Relaxed crystal structures

Mn2NiGe (I-4m2), relaxed in r2SCAN:
{"group": "I-4m2", "cell": {"a": 3.871, "c": 6.893}, "sites": [["Ge", "2a", 0, 0, 0], ["Mn", "2b", 0, 0, 0.5], ["Mn", "2c", 0, 0.5, 0.25], ["Ni", "2d", 0, 0.5, 0.75]]}

BaMnCu2Ge (P4/nmm), relaxed in r2SCAN:
{"group": "P4/nmm", "origin": 2, "cell": {"a": 4.408, "c": 10.443}, "sites": [["Mn", "2a", 0.75, 0.25, 0], ["Ge", "2c", 0.25, 0.25, 0.1379], ["Cu", "2c", 0.25, 0.25, 0.388], ["Cu", "2b", 0.75, 0.25, 0.5], ["Ba", "2c", 0.25, 0.25, 0.7338]]}

BaMn2Cu3GeAs2 (P4mm), relaxed in r2SCAN:
{"group": "P4mm", "cell": {"a": 4.13, "c": 9.576}, "sites": [["Ba", "1a", 0, 0, 0], ["As", "1b", 0.5, 0.5, 0.2067], ["Mn", "2c", 0.5, 0, 0.3597], ["Ge", "1a", 0, 0, 0.5254], ["Cu", "1b", 0.5, 0.5, 0.5382], ["Cu", "2c", 0.5, 0, 0.685], ["As", "1b", 0.5, 0.5, 0.824]]}

Ba2Mn2Ni5ZnGe2As2 (I4/mmm), relaxed in r2SCAN:
{"group": "I4/mmm", "cell": {"a": 4.132, "c": 30.575}, "sites": [["Ni", "2a", 0, 0, 0], ["Zn", "2b", 0, 0, 0.5], ["Ni", "8g", 0, 0.5, 0.0433], ["Ge", "4e", 0, 0, 0.0794], ["Ba", "4e", 0, 0, 0.3596], ["As", "4e", 0, 0, 0.2017], ["Mn", "4d", 0, 0.5, 0.25]]}

BaMnNi3ZnGaGeAs (P4/nmm), relaxed in r2SCAN:
{"group": "P4/nmm", "origin": 2, "cell": {"a": 4.097, "c": 18.514}, "sites": [["Ni", "2a", 0.75, 0.25, 0], ["Ni", "4f", 0.75, 0.25, 0.1517], ["Zn", "2c", 0.25, 0.25, 0.0731], ["Ga", "2c", 0.25, 0.25, 0.9202], ["Ge", "2c", 0.25, 0.25, 0.216], ["Ba", "2c", 0.25, 0.25, 0.6829], ["As", "2c", 0.25, 0.25, 0.4195], ["Mn", "2b", 0.75, 0.25, 0.5]]}

BaMnNi3ZnInGeAs (P4/nmm), relaxed in r2SCAN:
{"group": "P4/nmm", "origin": 2, "cell": {"a": 4.186, "c": 18.592}, "sites": [["Ni", "2a", 0.75, 0.25, 0], ["Ni", "4f", 0.75, 0.25, 0.1654], ["Zn", "2c", 0.25, 0.25, 0.0781], ["In", "2c", 0.25, 0.25, 0.9149], ["Ge", "2c", 0.25, 0.25, 0.2222], ["Ba", "2c", 0.25, 0.25, 0.6783], ["As", "2c", 0.25, 0.25, 0.4215], ["Mn", "2b", 0.75, 0.25, 0.5]]}

BaMnZn2GeAs (Cmcm), relaxed in r2SCAN:
{"group": "Cmcm", "cell": {"a": 4.2, "b": 29.45, "c": 4.194}, "sites": [["Zn", "4c", 0, 0.9709, 0.25], ["Zn", "4c", 0, 0.5301, 0.25], ["Ge", "4c", 0, 0.0768, 0.25], ["Ba", "4c", 0, 0.3633, 0.25], ["As", "4c", 0, 0.2005, 0.25], ["Mn", "4c", 0, 0.7499, 0.25]]}

Ba2MgMn2Zn5Ge2As2 (I4/mmm), relaxed in r2SCAN:
{"group": "I4/mmm", "cell": {"a": 4.175, "c": 33.624}, "sites": [["Mg", "2a", 0, 0, 0], ["Zn", "2b", 0, 0, 0.5], ["Zn", "8g", 0, 0.5, 0.0543], ["Ge", "4e", 0, 0, 0.0958], ["Ba", "4e", 0, 0, 0.3498], ["As", "4e", 0, 0, 0.2063], ["Mn", "4d", 0, 0.5, 0.25]]}

Ba2Mn2NiZn4Ge3As2 (I4/mmm), relaxed in r2SCAN:
{"group": "I4/mmm", "cell": {"a": 4.243, "c": 31.703}, "sites": [["Ni", "2a", 0, 0, 0], ["Ge", "2b", 0, 0, 0.5], ["Zn", "8g", 0, 0.5, 0.0488], ["Ge", "4e", 0, 0, 0.0909], ["Ba", "4e", 0, 0, 0.3539], ["As", "4e", 0, 0, 0.2047], ["Mn", "4d", 0, 0.5, 0.25]]}

Ba2Mn2Cu5Ge2As2 (I4/mmm), relaxed in r2SCAN:
{"group": "I4/mmm", "cell": {"a": 4.152, "c": 31.155}, "sites": [["Cu", "2a", 0, 0, 0], ["Cu", "8g", 0, 0.5, 0.0415], ["Ge", "4e", 0, 0, 0.0802], ["Ba", "4e", 0, 0, 0.358], ["As", "4e", 0, 0, 0.2026], ["Mn", "4d", 0, 0.5, 0.25]]}
